Relaxed structures from a DFT study of interstitial B at the Σ5 (210)[001] symmetric tilt grain boundary in fluorite NiSi2

They can include metastable forms and reference structures, such as a clean host or a free molecule. Learned potentials proposed many of the starting structures, and made any amorphous part.

A periodic cell (84 Ni and 168 Si atoms), relaxed in r2SCAN with the first 42 atoms held:
252
Lattice="10.7722 0 0 5.3861 12.0437 0 0 0 25.7388" pbc="T T T"
Si 12.147 4.046 0.102
Si 4.014 4.057 0.12
Ni 2.696 5.966 0.09
Si 9.455 10.068 0.102
Si 12.093 10.079 0.12
Ni 10.775 11.988 0.09
Si 9.263 4.115 0.163
Si 6.57 10.136 0.163
Si 6.797 3.93 0.279
Si 14.876 9.952 0.279
Ni 10.621 0.058 0.409
Ni 7.928 6.08 0.409
Si 1.195 1.73 1.262
Si 4.316 1.717 1.298
Si 9.155 1.817 1.287
Si 12.395 7.739 1.298
Si 6.462 7.84 1.287
Si 9.274 7.751 1.262
Ni 6.696 1.787 1.36
Ni 4.003 7.809 1.36
Ni 10.716 3.628 1.915
Ni 8.023 9.65 1.915
Ni 5.268 3.761 1.99
Ni 13.347 9.783 1.99
Si 3.988 5.501 23.761
Si 6.817 5.533 23.784
Si 9.336 5.643 23.813
Si 12.13 5.596 23.805
Si 12.068 11.523 23.761
Si 9.437 11.618 23.805
Si 14.896 11.555 23.784
Si 6.643 11.665 23.813
Ni 5.478 3.757 24.126
Ni 10.667 3.772 24.136
Ni 7.974 9.794 24.136
Ni 13.557 9.779 24.126
Si 9.615 1.795 24.716
Si 6.922 7.817 24.716
Si 6.573 1.77 24.83
Si 3.88 7.792 24.83
Si 2.765 2.062 25.245
Si 10.844 8.084 25.245
Si 12.138 5.444 2.303
Si 3.984 5.641 2.287
Si 9.446 11.466 2.307
Si 12.064 11.665 2.291
Si 6.721 5.473 2.421
Si 9.374 5.473 2.355
Si 6.679 11.494 2.356
Si 14.799 11.497 2.42
Ni 2.701 1.208 3.013
Ni 10.781 7.231 3.013
Ni 8.156 1.22 3.222
Ni 5.458 7.244 3.207
Si 6.716 2.993 3.592
Si 12.115 3.008 3.646
Si 9.425 9.037 3.637
Si 14.794 9.016 3.596
Si 4.009 3.027 3.689
Si 9.458 3.016 3.738
Si 6.757 9.043 3.727
Si 12.086 9.055 3.691
Ni 2.656 4.866 4.137
Ni 10.734 10.895 4.149
Ni 8.106 4.843 4.198
Ni 5.408 10.864 4.193
Si 1.387 0.585 4.835
Si 4.018 0.611 4.838
Si 9.469 6.612 4.834
Si 12.108 6.629 4.825
Si 6.732 0.581 4.871
Si 9.471 0.582 4.902
Si 4.027 6.609 4.852
Si 6.776 6.612 4.878
Ni 5.378 2.384 5.48
Ni 10.848 2.378 5.507
Ni 8.147 8.415 5.481
Ni 13.453 8.406 5.484
Si 4.026 4.218 5.978
Si 6.745 4.188 5.983
Si 9.467 4.2 5.999
Si 12.161 4.221 6
Si 6.757 10.229 6.004
Si 12.114 10.247 5.984
Si 14.821 10.211 5.988
Si 9.456 10.255 6.003
Ni 5.38 5.981 6.626
Ni 10.809 5.991 6.639
Ni 8.091 12.02 6.653
Ni 13.478 11.99 6.67
Si 6.744 7.773 7.207
Si 9.489 7.799 7.227
Si 6.738 1.742 7.251
Si 9.46 1.729 7.256
Si 1.375 1.762 7.292
Si 4.063 1.773 7.293
Si 4.038 7.779 7.277
Si 12.149 7.793 7.298
Ni 8.123 3.561 7.746
Ni 5.406 9.595 7.75
Ni 2.724 3.604 7.785
Ni 10.804 9.633 7.77
Si 6.761 5.354 8.366
Si 9.473 5.353 8.418
Si 12.143 5.378 8.441
Si 6.75 11.388 8.439
Si 9.436 11.402 8.442
Si 4.078 5.373 8.461
Si 14.811 11.346 8.475
Si 12.165 11.373 8.498
Ni 8.117 7.146 8.955
Ni 5.409 1.109 9.07
Ni 10.773 1.095 9.077
Ni 13.491 7.151 9.103
Si 6.768 8.967 9.517
Si 9.443 8.991 9.549
Si 6.747 2.92 9.553
Si 9.455 2.924 9.564
Si 1.365 2.952 9.579
Si 4.081 8.977 9.649
Si 12.123 9.006 9.648
Si 4.072 2.991 9.665
Ni 10.809 4.737 10.249
Ni 5.485 4.756 10.152
Ni 8.096 10.765 10.233
Ni 13.5 10.76 10.285
Si 6.815 6.522 10.773
Si 9.36 6.527 10.834
Si 6.704 0.431 10.947
Si 1.293 0.504 10.94
Si 4.086 0.518 10.896
Si 12.191 6.527 10.906
Si 9.484 0.429 10.968
Si 4.053 6.395 10.965
Ni 2.658 2.274 11.285
Ni 8.094 2.348 11.309
Ni 5.503 8.278 11.265
Ni 10.693 8.264 11.265
Si 6.817 4.264 11.887
Si 9.304 4.29 11.885
Si 6.567 10.247 11.853
Si 12.387 4.262 11.983
Si 9.559 10.249 11.964
Si 13.376 9.956 12.381
Ni 5.34 0.017 12.923
Si 6.624 1.934 13.037
Si 9.585 1.914 13.036
Si 4.146 2.098 13.017
Ni 2.797 6.03 13.046
Si 6.908 7.885 13.04
Si 12.175 7.932 13.002
Si 4.029 7.994 12.971
Si 9.341 8.074 13.145
Si 1.283 2.09 13.156
Ni 5.518 11.994 13.232
Ni 8.163 5.864 13.481
Si 3.833 4.223 14.134
Si 14.965 10.308 14.126
Si 6.732 4.202 14.23
Si 9.714 4.177 14.202
Ni 12.133 4.212 14.245
Si 6.983 10.211 14.161
Ni 9.459 10.222 14.234
Si 11.823 10.304 14.162
Ni 8.115 2.375 14.794
Ni 10.886 8.24 14.849
Ni 5.448 8.422 14.788
Ni 2.776 2.225 14.891
Si 4.092 0.377 15.119
Si 6.708 0.537 15.2
Si 9.473 0.533 15.229
Si 12.181 6.372 15.176
Si 4.021 6.592 15.178
Si 1.336 0.522 15.283
Si 9.434 6.546 15.342
Si 6.762 6.566 15.274
Ni 5.341 4.797 15.898
Ni 13.457 10.81 15.883
Ni 10.713 4.784 16.129
Ni 8.008 10.818 16.08
Si 1.365 3.009 16.494
Si 4.044 9.019 16.514
Si 9.443 9.033 16.46
Si 4.038 2.979 16.574
Si 6.731 2.996 16.559
Si 9.393 2.99 16.613
Si 6.713 9.017 16.61
Si 12.142 8.992 16.555
Ni 5.416 1.146 17.021
Ni 13.501 7.169 17.024
Ni 10.739 1.161 17.068
Ni 8.052 7.196 17.099
Si 4.037 5.4 17.719
Si 6.693 5.417 17.71
Si 12.131 11.424 17.701
Si 14.769 11.436 17.709
Si 9.425 11.456 17.74
Si 9.388 5.436 17.791
Si 12.132 5.434 17.768
Si 6.7 11.454 17.771
Ni 10.778 9.651 18.348
Ni 2.697 3.625 18.379
Ni 8.021 3.63 18.386
Ni 5.327 9.651 18.369
Si 1.328 1.821 18.871
Si 4.054 1.793 18.865
Si 6.701 1.785 18.882
Si 9.399 1.806 18.884
Si 4.012 7.813 18.874
Si 6.705 7.839 18.894
Si 12.132 7.822 18.859
Si 9.415 7.853 18.88
Ni 2.691 0.048 19.543
Ni 8.055 0.017 19.512
Ni 5.365 6.041 19.51
Ni 10.775 6.077 19.552
Si 6.702 4.258 20.148
Si 9.411 4.283 20.125
Si 6.716 10.303 20.119
Si 9.424 10.286 20.145
Si 14.782 10.28 20.139
Si 4.02 4.244 20.172
Si 12.113 4.263 20.158
Si 12.094 10.265 20.159
Ni 10.741 2.444 20.633
Ni 13.45 8.438 20.645
Ni 8.053 8.473 20.639
Ni 5.373 2.412 20.651
Si 6.726 0.636 21.314
Si 1.348 0.695 21.337
Si 9.396 0.655 21.3
Si 4.03 6.66 21.31
Si 6.708 6.679 21.298
Si 9.426 6.721 21.34
Si 4.002 0.669 21.369
Si 12.086 6.695 21.374
Ni 8.073 4.924 21.905
Ni 5.377 10.945 21.9
Ni 10.755 10.92 21.949
Ni 2.675 4.899 21.955
Si 6.743 3.054 22.43
Si 9.394 3.094 22.413
Si 6.701 9.12 22.414
Si 14.821 9.078 22.427
Si 4.041 3.047 22.514
Si 12.076 3.082 22.51
Si 9.385 9.107 22.512
Si 12.12 9.07 22.512
Ni 2.653 1.309 23.137
Ni 8.069 1.267 23.113
Ni 5.376 7.289 23.109
Ni 10.733 7.331 23.138

A periodic cell (1 B, 84 Ni and 168 Si atoms), relaxed in r2SCAN with the first 42 atoms held:
253
Lattice="10.7722 0 0 5.3861 12.0437 0 0 0 25.7388" pbc="T T T"
Si 12.147 4.046 0.102
Si 4.014 4.057 0.12
Ni 2.696 5.966 0.09
Si 9.455 10.068 0.102
Si 12.093 10.079 0.12
Ni 10.775 11.988 0.09
Si 9.263 4.115 0.163
Si 6.57 10.136 0.163
Si 6.797 3.93 0.279
Si 14.876 9.952 0.279
Ni 10.621 0.058 0.409
Ni 7.928 6.08 0.409
Si 1.195 1.73 1.262
Si 4.316 1.717 1.298
Si 9.155 1.817 1.287
Si 12.395 7.739 1.298
Si 6.462 7.84 1.287
Si 9.274 7.751 1.262
Ni 6.696 1.787 1.36
Ni 4.003 7.809 1.36
Ni 10.716 3.628 1.915
Ni 8.023 9.65 1.915
Ni 5.268 3.761 1.99
Ni 13.347 9.783 1.99
Si 3.988 5.501 23.761
Si 6.817 5.533 23.784
Si 9.336 5.643 23.813
Si 12.13 5.596 23.805
Si 12.068 11.523 23.761
Si 9.437 11.618 23.805
Si 14.896 11.555 23.784
Si 6.643 11.665 23.813
Ni 5.478 3.757 24.126
Ni 10.667 3.772 24.136
Ni 7.974 9.794 24.136
Ni 13.557 9.779 24.126
Si 9.615 1.795 24.716
Si 6.922 7.817 24.716
Si 6.573 1.77 24.83
Si 3.88 7.792 24.83
Si 2.765 2.062 25.245
Si 10.844 8.084 25.245
Si 12.138 5.442 2.305
Si 3.983 5.641 2.29
Si 9.445 11.466 2.305
Si 12.062 11.662 2.287
Si 6.717 5.474 2.419
Si 9.371 5.471 2.355
Si 6.677 11.494 2.355
Si 14.799 11.494 2.42
Ni 2.699 1.208 3.01
Ni 10.78 7.229 3.011
Ni 8.15 1.213 3.222
Ni 5.46 7.241 3.22
Si 6.712 2.99 3.595
Si 12.111 3.008 3.639
Si 9.421 9.028 3.645
Si 14.792 9.014 3.594
Si 4.008 3.026 3.69
Si 9.447 3.017 3.727
Si 6.763 9.037 3.736
Si 12.087 9.049 3.689
Ni 2.652 4.865 4.144
Ni 10.735 10.886 4.14
Ni 8.098 4.84 4.187
Ni 5.408 10.861 4.194
Si 1.385 0.584 4.831
Si 4.024 0.604 4.825
Si 9.461 6.603 4.829
Si 12.096 6.626 4.83
Si 6.727 0.574 4.877
Si 9.459 0.572 4.902
Si 4.032 6.599 4.865
Si 6.772 6.6 4.9
Ni 5.376 2.377 5.483
Ni 10.829 2.381 5.485
Ni 8.151 8.398 5.504
Ni 13.452 8.4 5.48
Si 4.027 4.212 5.981
Si 6.736 4.186 5.981
Si 9.443 4.199 5.996
Si 12.147 4.218 5.996
Si 6.764 10.216 5.998
Si 9.467 10.241 6.003
Si 12.101 10.234 5.983
Si 14.823 10.2 5.985
Ni 10.781 5.984 6.639
Ni 8.106 12.006 6.635
Ni 5.384 5.963 6.662
Ni 13.461 11.974 6.683
Si 9.43 1.741 7.221
Si 1.385 1.754 7.236
Si 6.753 7.751 7.248
Si 6.728 1.744 7.277
Si 4.074 1.751 7.293
Si 4.041 7.764 7.258
Si 9.455 7.778 7.281
Si 12.134 7.779 7.281
Ni 8.089 3.573 7.743
Ni 5.423 9.584 7.745
Ni 2.716 3.581 7.77
Ni 10.803 9.619 7.789
Si 9.438 5.364 8.422
Si 12.124 5.363 8.424
Si 14.824 11.333 8.446
Si 6.766 11.375 8.411
Si 9.434 11.387 8.439
Si 4.076 5.334 8.485
Si 6.723 5.325 8.46
Si 12.182 11.349 8.531
Ni 10.775 1.108 8.989
Ni 8.073 7.116 9.05
Ni 5.419 1.094 9.101
Ni 13.475 7.114 9.064
Si 1.343 2.966 9.547
Si 9.452 2.958 9.509
Si 6.764 2.945 9.632
Si 4.058 2.969 9.636
Si 4.092 8.897 9.582
Si 6.746 8.936 9.571
Si 9.407 8.985 9.566
Si 12.143 8.982 9.647
Ni 10.779 4.751 10.231
Ni 8.072 10.759 10.249
Ni 5.421 4.729 10.271
Ni 13.594 10.689 10.327
Si 1.341 0.533 10.778
Si 9.513 0.506 10.83
Si 6.752 0.409 10.949
Si 4.09 0.516 10.902
Si 3.987 6.418 10.945
Si 9.351 6.517 10.913
Si 12.157 6.519 10.876
Si 6.834 6.39 10.963
Ni 2.619 2.276 11.254
Ni 8.191 2.266 11.251
Ni 5.452 8.226 11.29
Ni 10.694 8.288 11.254
Si 9.256 4.221 11.848
Si 6.391 10.361 11.833
Si 9.664 10.296 11.94
Si 12.248 4.219 11.962
B 15.17 10.919 12.018
Si 5.307 3.959 12.376
Si 13.309 9.856 12.379
Ni 5.421 0.089 12.987
Si 4.064 1.967 12.998
Si 6.721 2.005 12.97
Ni 13.417 6.013 12.954
Si 3.956 7.91 13.006
Si 6.909 7.909 13.017
Si 12.088 7.878 13.003
Si 9.553 1.972 13.062
Si 9.325 8.149 13.134
Si 1.31 2.073 13.162
Ni 8.258 5.922 13.248
Ni 0.063 0.062 13.536
Si 6.87 4.305 14.14
Si 7.038 10.251 14.114
Si 14.947 10.307 14.142
Si 9.691 4.204 14.175
Ni 12.134 4.209 14.242
Si 3.763 4.301 14.176
Ni 9.452 10.272 14.194
Si 11.843 10.335 14.161
Ni 8.106 2.422 14.815
Ni 10.88 8.291 14.849
Ni 5.448 8.444 14.751
Ni 2.825 2.271 14.877
Si 4.098 0.387 15.161
Si 6.713 0.587 15.173
Si 12.159 6.388 15.181
Si 4.016 6.609 15.189
Si 6.791 6.587 15.207
Si 9.435 0.588 15.314
Si 9.432 6.578 15.285
Si 1.38 0.572 15.369
Ni 5.372 4.843 15.885
Ni 13.454 10.829 15.871
Ni 10.691 4.81 16.105
Ni 8.023 10.825 16.089
Si 1.358 3.03 16.475
Si 6.721 3.039 16.532
Si 4.052 9.033 16.525
Si 9.446 9.052 16.472
Si 4.078 3.01 16.573
Si 9.399 3.01 16.624
Si 6.709 9.039 16.587
Si 12.143 9.016 16.556
Ni 5.426 1.161 17.013
Ni 13.496 7.18 17.013
Ni 10.75 1.198 17.119
Ni 8.05 7.208 17.056
Si 4.051 5.422 17.712
Si 6.695 5.443 17.71
Si 12.128 11.434 17.698
Si 9.439 11.466 17.749
Si 14.781 11.454 17.7
Si 12.122 5.445 17.754
Si 9.379 5.451 17.782
Si 6.7 11.465 17.771
Ni 2.704 3.642 18.358
Ni 8.012 3.645 18.381
Ni 5.331 9.662 18.369
Ni 10.784 9.661 18.355
Si 1.342 1.845 18.892
Si 4.054 1.805 18.859
Si 6.705 1.799 18.873
Si 9.394 1.832 18.903
Si 4.011 7.823 18.871
Si 6.709 7.845 18.874
Si 12.134 7.83 18.858
Si 9.413 7.861 18.861
Ni 8.059 0.025 19.499
Ni 2.696 0.056 19.539
Ni 5.365 6.055 19.513
Ni 10.771 6.085 19.543
Si 6.698 4.269 20.146
Si 9.41 4.292 20.124
Si 6.718 10.309 20.118
Si 9.426 10.292 20.148
Si 14.785 10.286 20.14
Si 4.021 4.255 20.165
Si 12.115 4.272 20.151
Si 12.099 10.274 20.162
Ni 5.37 2.419 20.643
Ni 10.745 2.46 20.644
Ni 13.452 8.443 20.643
Ni 8.054 8.474 20.625
Si 6.725 0.64 21.306
Si 1.347 0.702 21.335
Si 9.401 0.66 21.296
Si 4.033 6.667 21.313
Si 6.707 6.686 21.299
Si 9.427 6.725 21.338
Si 4.006 0.674 21.372
Si 12.084 6.7 21.37
Ni 2.676 4.904 21.95
Ni 8.07 4.929 21.903
Ni 5.38 10.949 21.901
Ni 10.756 10.923 21.95
Si 6.743 3.058 22.427
Si 9.392 3.102 22.417
Si 6.703 9.12 22.41
Si 14.823 9.08 22.427
Si 4.04 3.051 22.512
Si 12.079 3.088 22.515
Si 9.385 9.107 22.508
Si 12.121 9.072 22.511
Ni 2.654 1.31 23.136
Ni 8.069 1.267 23.107
Ni 5.377 7.292 23.112
Ni 10.733 7.332 23.137

A periodic cell (1 B, 84 Ni and 168 Si atoms), relaxed in r2SCAN with the first 42 atoms held:
253
Lattice="10.7722 0 0 5.3861 12.0437 0 0 0 25.7388" pbc="T T T"
Si 12.147 4.046 0.102
Si 4.014 4.057 0.12
Ni 2.696 5.966 0.09
Si 9.455 10.068 0.102
Si 12.093 10.079 0.12
Ni 10.775 11.988 0.09
Si 9.263 4.115 0.163
Si 6.57 10.136 0.163
Si 6.797 3.93 0.279
Si 14.876 9.952 0.279
Ni 10.621 0.058 0.409
Ni 7.928 6.08 0.409
Si 1.195 1.73 1.262
Si 4.316 1.717 1.298
Si 9.155 1.817 1.287
Si 12.395 7.739 1.298
Si 6.462 7.84 1.287
Si 9.274 7.751 1.262
Ni 6.696 1.787 1.36
Ni 4.003 7.809 1.36
Ni 10.716 3.628 1.915
Ni 8.023 9.65 1.915
Ni 5.268 3.761 1.99
Ni 13.347 9.783 1.99
Si 3.988 5.501 23.761
Si 6.817 5.533 23.784
Si 9.336 5.643 23.813
Si 12.13 5.596 23.805
Si 12.068 11.523 23.761
Si 9.437 11.618 23.805
Si 14.896 11.555 23.784
Si 6.643 11.665 23.813
Ni 5.478 3.757 24.126
Ni 10.667 3.772 24.136
Ni 7.974 9.794 24.136
Ni 13.557 9.779 24.126
Si 9.615 1.795 24.716
Si 6.922 7.817 24.716
Si 6.573 1.77 24.83
Si 3.88 7.792 24.83
Si 2.765 2.062 25.245
Si 10.844 8.084 25.245
Si 12.13 5.449 2.301
Si 3.979 5.636 2.289
Si 6.67 11.491 2.349
Si 9.439 11.467 2.297
Si 12.058 11.661 2.283
Si 6.716 5.471 2.421
Si 9.368 5.472 2.356
Si 14.793 11.495 2.41
Ni 2.687 1.207 3.006
Ni 10.769 7.232 3.008
Ni 8.15 1.215 3.212
Ni 5.451 7.234 3.22
Si 6.72 2.999 3.569
Si 12.103 3.009 3.644
Si 9.411 9.028 3.643
Si 14.782 9.007 3.593
Si 3.982 3.041 3.656
Si 9.442 3.018 3.729
Si 6.751 9.035 3.727
Si 12.075 9.05 3.681
Ni 2.64 4.871 4.142
Ni 10.723 10.89 4.135
Ni 8.098 4.84 4.198
Ni 5.394 10.854 4.181
Si 1.356 0.584 4.813
Si 4.01 0.611 4.81
Si 6.71 0.586 4.848
Si 9.453 6.61 4.83
Si 12.08 6.627 4.825
Si 9.458 0.573 4.889
Si 4.023 6.603 4.872
Si 6.76 6.596 4.901
Ni 5.361 2.409 5.403
Ni 10.818 2.381 5.497
Ni 8.129 8.396 5.496
Ni 13.429 8.394 5.474
Si 4.012 4.22 5.97
Si 6.727 4.186 5.982
Si 9.443 4.205 6.007
Si 12.121 4.234 5.99
Si 6.734 10.21 5.987
Si 9.438 10.239 5.983
Si 12.087 10.235 5.972
Si 14.792 10.2 5.967
Ni 10.772 5.999 6.639
Ni 8.066 12.005 6.609
Ni 13.449 11.985 6.649
Ni 5.376 5.96 6.671
Si 9.415 1.735 7.236
Si 4.011 1.798 7.17
Si 6.73 1.783 7.17
Si 6.739 7.751 7.243
Si 1.359 1.754 7.26
Si 4.009 7.756 7.266
Si 9.434 7.779 7.277
Si 12.126 7.786 7.294
Ni 5.369 9.566 7.713
Ni 2.684 3.611 7.755
Ni 8.09 3.575 7.755
Ni 10.771 9.616 7.765
Si 9.427 5.373 8.429
Si 12.096 5.382 8.439
Si 14.8 11.333 8.433
Si 6.69 11.367 8.373
Si 9.407 11.387 8.381
Si 4.068 5.343 8.499
Si 6.715 5.323 8.471
Si 12.128 11.369 8.459
Ni 5.365 1.175 8.872
Ni 10.751 1.101 9.015
Ni 8.07 7.125 9.045
Ni 13.472 7.121 9.086
Si 9.426 2.928 9.544
Si 12.048 2.997 9.521
Si 6.706 8.93 9.515
Si 6.744 2.919 9.612
Si 4.008 2.993 9.607
Si 4.077 8.935 9.625
Si 9.395 9.007 9.573
Si 12.107 8.988 9.634
Ni 10.743 4.778 10.247
Ni 13.518 10.715 10.233
Ni 7.985 10.75 10.167
Ni 5.42 4.694 10.277
Si 3.85 0.622 10.54
Si 6.755 0.488 10.69
Si 9.495 0.36 10.934
Si 1.226 0.48 10.908
Si 9.317 6.519 10.947
Si 12.162 6.546 10.906
Si 4.016 6.423 10.952
Si 6.813 6.385 10.956
Ni 2.514 2.303 11.225
Ni 8.16 2.218 11.272
Ni 5.482 8.248 11.271
Ni 10.678 8.288 11.266
B 5.198 0.039 11.839
Si 6.518 10.242 11.847
Si 9.223 4.2 11.854
Si 9.582 10.335 11.921
Si 12.247 4.263 11.968
Si 5.336 3.837 12.358
Si 13.372 9.986 12.38
Si 4.122 1.815 12.876
Si 9.58 1.888 13.044
Ni 13.466 6.076 12.982
Si 6.909 7.916 13.026
Si 3.996 8.011 12.966
Si 12.15 7.985 13.003
Si 6.773 1.929 13.065
Si 1.28 2.07 13.145
Si 9.36 8.138 13.152
Ni 8.24 5.931 13.27
Ni 5.535 11.962 13.296
Ni 5.484 0.182 13.771
Si 6.902 4.244 14.14
Si 3.794 4.271 14.137
Si 14.958 10.291 14.145
Si 9.755 4.191 14.16
Ni 12.17 4.208 14.23
Si 7.049 10.19 14.155
Ni 9.435 10.194 14.251
Si 11.91 10.28 14.288
Ni 2.822 2.241 14.833
Ni 5.453 8.388 14.775
Ni 8.246 2.436 14.859
Ni 10.904 8.252 14.877
Si 12.207 6.39 15.155
Si 6.801 6.538 15.213
Si 4.036 6.561 15.159
Si 1.385 0.52 15.29
Si 9.513 0.531 15.251
Si 9.448 6.546 15.283
Si 4.03 0.422 15.427
Si 6.873 0.627 15.431
Ni 5.4 4.78 15.885
Ni 13.539 10.797 15.96
Ni 10.748 4.82 16.106
Ni 8.003 10.793 16.135
Si 1.387 3.023 16.46
Si 6.77 3.005 16.543
Si 4.098 9.001 16.547
Si 9.452 9.02 16.481
Si 4.098 2.951 16.552
Si 6.705 8.997 16.617
Si 12.176 8.999 16.575
Si 9.475 3.023 16.657
Ni 13.532 7.163 17.009
Ni 10.794 1.165 17.082
Ni 8.061 7.175 17.062
Ni 5.456 1.175 17.181
Si 4.079 5.394 17.695
Si 6.708 5.414 17.71
Si 12.162 11.417 17.739
Si 9.413 5.436 17.775
Si 12.159 5.437 17.758
Si 6.703 11.439 17.81
Si 9.458 11.444 17.782
Si 14.836 11.433 17.757
Ni 2.724 3.619 18.346
Ni 8.047 3.636 18.393
Ni 5.358 9.626 18.415
Ni 10.802 9.641 18.364
Si 1.365 1.824 18.88
Si 4.066 1.814 18.927
Si 9.425 1.806 18.887
Si 4.026 7.799 18.88
Si 6.732 7.811 18.887
Si 9.426 7.843 18.863
Si 12.158 7.809 18.86
Si 6.742 1.816 18.961
Ni 8.087 0.018 19.53
Ni 5.377 6.029 19.514
Ni 10.789 6.073 19.543
Ni 2.713 0.043 19.559
Si 9.432 4.29 20.133
Si 12.131 4.26 20.14
Si 6.74 10.296 20.142
Si 4.032 4.238 20.167
Si 6.717 4.254 20.153
Si 9.441 10.272 20.161
Si 12.114 10.262 20.175
Si 14.799 10.27 20.156
Ni 10.761 2.446 20.633
Ni 8.072 8.456 20.635
Ni 5.383 2.429 20.702
Ni 13.462 8.428 20.651
Si 6.736 0.638 21.323
Si 1.355 0.692 21.343
Si 9.421 0.657 21.315
Si 4.043 6.654 21.311
Si 6.715 6.675 21.302
Si 9.444 6.712 21.34
Si 4.019 0.673 21.384
Si 12.09 6.693 21.376
Ni 2.678 4.898 21.945
Ni 8.082 4.924 21.908
Ni 5.389 10.939 21.914
Ni 10.764 10.918 21.956
Si 9.404 3.093 22.413
Si 6.712 9.108 22.413
Si 14.827 9.072 22.433
Si 4.04 3.053 22.529
Si 6.758 3.062 22.451
Si 12.084 3.086 22.515
Si 9.393 9.103 22.517
Si 12.126 9.064 22.515
Ni 2.655 1.308 23.139
Ni 8.077 1.266 23.115
Ni 5.38 7.286 23.113
Ni 10.737 7.33 23.141
